Relaxed surfaces of Cs3O (P63/mcm)

Miller indices refer to the conventional cell with roughly a = 8.9 Å, c = 7.4 Å. A slab's termination, or an adsorbate's site, needn't be the most stable one. Unless it was free, the lattice is the bulk crystal's, which may come from another functional.

A (10-10) slab (6 Cs and 2 O atoms), relaxed in RPBE:
8
Lattice="7.3651 0 0 0 8.5009 0 0 0 20.2384" pbc="T T F"
Cs 5.524 3.14 8.171
Cs 1.841 5.361 8.171
Cs 1.841 2.001 10.119
O 0 4.25 10.119
O 3.683 4.25 10.119
Cs 5.524 6.5 10.119
Cs 5.524 3.14 12.068
Cs 1.841 5.361 12.068

A (10-10) slab with H added as an adsorbate (6 Cs, 1 H and 2 O atoms), relaxed in RPBE with the first 6 atoms held:
9
Lattice="7.3651 0 0 0 8.5009 0 0 0 20.2384" pbc="T T F"
Cs 5.524 3.14 6.921
Cs 1.841 5.361 6.921
Cs 1.841 2.001 8.869
O 0 4.25 8.869
O 3.683 4.25 8.869
Cs 5.524 6.5 8.869
H 0 0 10.57
Cs 5.62 2.988 10.76
Cs 1.745 5.513 10.76

A (10-10) slab with H added as an adsorbate (6 Cs, 1 H and 2 O atoms), relaxed in RPBE with the first 6 atoms held:
9
Lattice="7.3651 0 0 0 8.5009 0 0 0 20.2384" pbc="T T F"
Cs 5.524 3.14 6.921
Cs 1.841 5.361 6.921
Cs 1.841 2.001 8.869
O 0 4.25 8.869
O 3.683 4.25 8.869
Cs 5.524 6.5 8.869
H 2.301 7.629 8.661
Cs 1.887 5.57 10.677
Cs 5.54 3.217 10.784

A (10-10) slab with N added as an adsorbate (6 Cs, 1 N and 2 O atoms), relaxed in RPBE with the first 6 atoms held:
9
Lattice="7.3651 0 0 0 8.5009 0 0 0 20.2384" pbc="T T F"
Cs 5.524 3.14 6.921
Cs 1.841 5.361 6.921
Cs 1.841 2.001 8.869
O 0 4.25 8.869
O 3.683 4.25 8.869
Cs 5.524 6.5 8.869
N 3.679 8.499 9.066
Cs 5.318 2.729 10.603
Cs 2.05 5.777 10.603

A (10-10) slab with N added as an adsorbate (6 Cs, 1 N and 2 O atoms), relaxed in RPBE with the first 6 atoms held:
9
Lattice="7.3651 0 0 0 8.5009 0 0 0 20.2384" pbc="T T F"
Cs 5.524 3.14 6.921
Cs 1.841 5.361 6.921
Cs 1.841 2.001 8.869
O 0 4.25 8.869
O 3.683 4.25 8.869
Cs 5.524 6.5 8.869
N 6.407 0.759 8.581
Cs 5.626 2.749 10.591
Cs 1.833 5.306 10.711

A (10-10) slab with N added as an adsorbate (6 Cs, 1 N and 2 O atoms), relaxed in RPBE with the first 6 atoms held:
9
Lattice="7.3651 0 0 0 8.5009 0 0 0 20.2384" pbc="T T F"
Cs 5.524 3.14 6.921
Cs 1.841 5.361 6.921
Cs 1.841 2.001 8.869
O 0 4.25 8.869
O 3.683 4.25 8.869
Cs 5.524 6.5 8.869
N 3.692 4.225 10.225
Cs 1.524 5.619 11.247
Cs 5.877 2.889 11.269

A (10-10) slab with C added as an adsorbate (1 C, 6 Cs and 2 O atoms), relaxed in RPBE with the first 6 atoms held:
9
Lattice="7.3651 0 0 0 8.5009 0 0 0 20.2384" pbc="T T F"
Cs 5.524 3.14 6.921
Cs 1.841 5.361 6.921
Cs 1.841 2.001 8.869
O 0 4.25 8.869
O 3.683 4.25 8.869
Cs 5.524 6.5 8.869
C 3.684 0.004 8.884
Cs 5.371 2.842 10.64
Cs 1.995 5.656 10.642

A (10-10) slab (12 Cs and 4 O atoms), relaxed in r2SCAN+rVV10:
16
Lattice="7.3284 0 0 0 8.7543 0 0 0 27.7164" pbc="T T F"
Cs 5.496 3.29 8.24
Cs 1.832 5.464 8.24
Cs 1.832 2.192 10.143
O 0 4.377 10.059
O 3.664 4.377 10.059
Cs 5.496 6.563 10.143
Cs 5.496 3.297 11.981
Cs 1.832 5.457 11.981
Cs 1.832 1.08 15.735
Cs 5.496 7.674 15.735
Cs 5.496 2.186 17.574
Cs 1.832 6.569 17.574
O 0 0 17.657
O 3.664 0 17.657
Cs 1.832 1.087 19.476
Cs 5.496 7.668 19.476

A (11-20) slab (18 Cs and 6 O atoms), relaxed in r2SCAN+rVV10:
24
Lattice="7.3284 0 0 0 15.1628 0 0 0 29.4701" pbc="T T F"
Cs 5.496 0 8.287
Cs 1.832 1.901 9.37
Cs 1.832 13.262 9.37
O 0 0 10.368
O 3.664 0 10.368
Cs 5.496 1.871 11.548
Cs 5.496 13.292 11.548
Cs 1.832 0 12.592
Cs 5.496 7.581 12.564
Cs 1.832 5.7 13.658
Cs 1.832 9.463 13.658
O 0 7.581 14.735
O 3.664 7.581 14.735
Cs 5.496 5.7 15.812
Cs 5.496 9.463 15.812
Cs 5.496 0 16.878
Cs 1.832 7.581 16.906
Cs 1.832 1.871 17.922
Cs 1.832 13.292 17.922
O 0 0 19.102
O 3.665 0 19.102
Cs 5.496 1.901 20.1
Cs 5.496 13.262 20.1
Cs 1.832 0 21.183

A (20-21) slab (48 Cs and 16 O atoms), relaxed in r2SCAN+rVV10 with the first 26 atoms held:
64
Lattice="17.0721 0 0 -4.489 16.9233 0 0 0 29.8478" pbc="T T F"
O 9.437 2.503 12.399
O 7.193 10.965 12.399
Cs 6.753 2.913 13.225
Cs 10.454 5.016 13.24
Cs 4.508 11.374 13.225
Cs 8.21 13.478 13.24
Cs 14.712 5.024 13.256
Cs 12.467 13.486 13.256
O 12.583 3.338 14.082
O 10.339 11.799 14.082
Cs 10.454 1.652 14.908
Cs 14.712 1.66 14.924
Cs 1.341 3.763 14.94
Cs 8.21 10.113 14.908
Cs 12.467 10.121 14.924
Cs -0.903 12.224 14.94
O 15.729 4.172 15.766
O 13.484 12.634 15.766
Cs 13.044 4.582 16.591
Cs -0.326 6.685 16.607
Cs 3.931 6.693 16.623
Cs 10.8 13.043 16.591
Cs -2.571 15.147 16.607
Cs 1.687 15.154 16.623
O 1.803 5.007 17.449
O -0.442 13.468 17.449
Cs 5.555 0.191 8.431
Cs 3.194 8.577 8.474
Cs -2.326 14.925 8.713
Cs -1.546 8.582 9.186
O 2.963 0.424 9.504
O 0.89 9.097 9.636
Cs 0.481 1.429 9.677
Cs 4.036 3.159 9.938
Cs 8.373 3.287 9.899
Cs 6.067 11.678 9.89
Cs 1.691 11.608 10.107
O 6.234 1.637 10.719
O 4.058 10.035 10.809
Cs 12.13 2.082 11.595
Cs 9.873 10.563 11.577
Cs 3.895 16.873 11.618
Cs 6.138 8.385 11.656
Cs 1.903 8.325 11.962
Cs -0.369 16.895 11.96
Cs 7.714 5.345 17.898
Cs 5.424 13.905 17.882
Cs 4.005 3.29 18.187
Cs 1.732 11.773 18.237
Cs -0.307 3.322 18.261
Cs -2.591 11.776 18.262
O 4.989 5.754 19.034
O 2.765 14.306 19.135
Cs 6.256 8.297 19.747
Cs 0.089 14.68 19.947
Cs 3.925 16.718 19.905
Cs 2.431 6.182 19.96
Cs 12.359 0.056 20.162
O 8.197 6.517 20.227
O 6.212 14.877 20.335
Cs 10.568 7.278 20.676
Cs 8.109 13.17 21.124
Cs 6.454 4.919 21.38
Cs 4.078 13.388 21.416

A (11-21) slab (18 Cs and 6 O atoms), relaxed in r2SCAN+rVV10 with the first 8 atoms held:
24
Lattice="11.4168 0 0 1.3477 11.3369 0 0 0 26.7052" pbc="T T F"
Cs 5.707 5.069 11.948
O 3.7 3.286 12.87
Cs 1.693 1.503 13.791
Cs 5.707 2.558 14.74
Cs 3.213 5.365 14.74
O 6.052 5.375 14.749
Cs 8.89 5.385 14.757
Cs 6.397 8.192 14.757
Cs 0.633 0.563 8.321
Cs 9.832 8.732 9.187
O 11.701 10.392 9.664
O 1.344 1.194 11.025
Cs 4.124 1.168 10.986
Cs 1.647 3.957 10.986
Cs 9.812 1.123 11.25
Cs 2.273 9.611 11.25
Cs 10.436 9.269 15.413
O 8.437 7.494 16.655
Cs 6.409 5.692 17.535
O 10.963 9.737 18.087
Cs 10.539 6.906 18.38
Cs 8.102 9.65 18.38
Cs 9.672 1.048 18.503
Cs 2.183 9.48 18.503

A (21-32) slab (30 Cs and 10 O atoms), relaxed in r2SCAN+rVV10:
40
Lattice="11.4168 0 0 2.0086 18.8738 0 0 0 26.5482" pbc="T T F"
Cs 7.402 3.065 8.409
Cs 10.436 8.317 8.358
Cs 1.421 11.404 8.637
Cs 12.959 18.701 8.631
Cs 7.357 10.835 8.94
O 10.252 10.872 9.104
Cs 9.651 13.675 9.229
O 9.087 1.325 9.475
Cs 5.613 14.627 10.46
Cs 7.092 0.302 10.901
O 7.693 12.722 10.961
Cs 3.904 3.274 11.062
O 6.667 3.148 11.2
Cs 9.619 3.09 11.402
Cs 6.469 5.914 11.579
Cs 9.82 10.905 11.831
Cs 2.484 7.001 12.571
Cs 5.737 11.673 12.753
Cs 8.196 14.473 13.189
O 4.361 5.019 13.274
O 5.365 14.456 13.274
Cs 2.534 14.439 13.359
Cs 4.993 17.239 13.796
Cs 6.237 3.037 13.977
Cs 12.327 18.007 14.717
Cs 2.252 4.125 14.969
Cs 10.519 6.949 15.146
O 2.054 6.89 15.349
Cs 4.817 6.764 15.486
Cs 1.629 9.736 15.647
O 3.037 16.19 15.587
Cs 5.117 14.285 16.088
O 11.052 8.713 17.073
Cs 12.496 15.237 17.319
O 11.895 18.041 17.444
Cs 3.373 18.077 17.608
Cs 9.188 10.211 17.917
Cs 9.309 17.508 17.911
Cs 1.32 6.973 18.139
Cs 9.702 1.721 18.191

A (10-11) slab (18 Cs and 6 O atoms), relaxed in r2SCAN+rVV10 with the first 8 atoms held:
24
Lattice="8.7543 0 0 4.3771 10.5443 0 0 0 30.8825" pbc="T T F"
Cs 10.922 6.367 13.459
Cs 7.67 5.017 14.764
O 8.754 7.64 14.776
Cs 9.838 10.263 14.789
Cs 6.586 8.913 16.094
Cs 3.293 2.265 17.423
Cs 9.838 7.563 17.399
O 8.754 10.187 17.411
Cs 2.28 1.357 8.286
Cs 7.559 0.03 9.542
Cs 9.944 4.989 9.597
O 9.066 2.246 9.784
Cs 6.74 3.716 10.772
O 8.789 5.066 12.117
Cs 7.664 7.691 12.143
Cs 1.186 2.392 12.394
Cs 6.533 0.938 18.761
Cs 5.371 4.931 19.847
O 4.341 2.195 20.006
Cs 7.696 10.151 20.064
Cs 2.115 3.606 21.25
O 4.243 4.835 22.274
Cs 5.393 2.468 22.664
Cs 4.071 7.045 23.46

A (11-22) slab (24 Cs and 8 O atoms), relaxed in r2SCAN+rVV10 with the first 11 atoms held:
32
Lattice="11.4168 0 0 0 15.1628 0 0 0 27.6187" pbc="T T F"
Cs 9.894 0 11.722
Cs 3.355 5.704 12.418
Cs 3.355 9.459 12.418
Cs 7.401 1.877 13.809
Cs 7.401 13.285 13.809
O 9.408 0 14.518
Cs 0.861 7.581 14.505
O 3.7 7.581 14.518
Cs 6.538 7.581 14.532
Cs 11.415 1.877 15.227
Cs 11.415 13.285 15.227
Cs 2.634 0.005 7.809
Cs 8.2 7.504 7.985
Cs 1.549 7.523 8.906
O 4.699 15.156 9.218
O 10.329 7.532 9.305
Cs 6.562 1.862 9.583
Cs 6.53 13.276 9.628
Cs 10.664 9.462 11.126
Cs 10.647 5.659 11.173
O 7.105 0.007 11.738
O 1.364 7.56 11.779
Cs 4.182 0.034 11.858
Cs 3.998 5.657 16.579
Cs 3.992 9.299 16.751
O 0.407 0.156 17.317
O 6.138 7.477 17.278
Cs 8.944 15.033 17.299
Cs 2.994 14.59 17.508
Cs 7.764 9.395 18.171
Cs 7.462 5.46 18.426
Cs 0.41 1.758 19.393
